Relaxed surfaces of Pd6Se (P4/mmm)

Miller indices refer to the conventional cell with roughly a = 4.0 Å, c = 7.0 Å. A slab's termination, or an adsorbate's site, needn't be the most stable one. Unless it was free, the lattice is the bulk crystal's, which may come from another functional.

A (001) slab with Se beyond the crystal's formula (Pd12Se3), relaxed in r2SCAN:
15
Lattice="3.9567 0 0 0 3.9567 0 0 0 28.5096" pbc="T T F"
Se 0 0 7.279
Pd 1.978 0 8.725
Pd 0 1.978 8.725
Pd 0 0 10.676
Pd 1.978 1.978 10.7
Pd 1.978 0 12.684
Pd 0 1.978 12.684
Se 0 0 14.255
Pd 1.978 0 15.825
Pd 0 1.978 15.825
Pd 0 0 17.834
Pd 1.978 1.978 17.81
Pd 1.978 0 19.785
Pd 0 1.978 19.785
Se 0 0 21.23
